Relaxed surfaces of MgCdO2 (R-3m)

Miller indices refer to the conventional cell with roughly a = 3.1 Å, c = 15.7 Å. A slab's termination, or an adsorbate's site, needn't be the most stable one. Unless it was free, the lattice is the bulk crystal's, which may come from another functional.

A (10-14) slab (7 Cd, 7 Mg and 14 O atoms), relaxed in r2SCAN:
28
Lattice="3.1389 0 0 0 6.3704 0 0 0 27.9795" pbc="T T F"
Cd 1.569 1.608 7.207
O 0 3.352 7.209
O 0 6.284 7.344
Mg 1.569 4.833 7.395
O 1.569 4.925 9.442
Mg 0 0.02 9.519
Cd 0 3.16 9.515
O 1.569 1.453 9.599
O 0 0.093 11.664
Mg 1.569 1.545 11.753
O 0 3.005 11.842
Cd 1.569 4.732 11.754
O 1.569 1.637 13.897
Mg 0 3.093 13.99
Cd 0 6.278 13.99
O 1.569 4.549 14.082
O 0 3.182 16.137
Cd 1.569 1.455 16.225
Mg 1.569 4.641 16.226
O 0 6.094 16.315
O 1.569 4.733 18.38
O 1.569 1.262 18.537
Cd 0 3.026 18.465
Mg 0 6.167 18.461
Mg 1.569 1.353 20.585
O 0 6.273 20.636
O 0 2.835 20.77
Cd 1.569 4.578 20.773
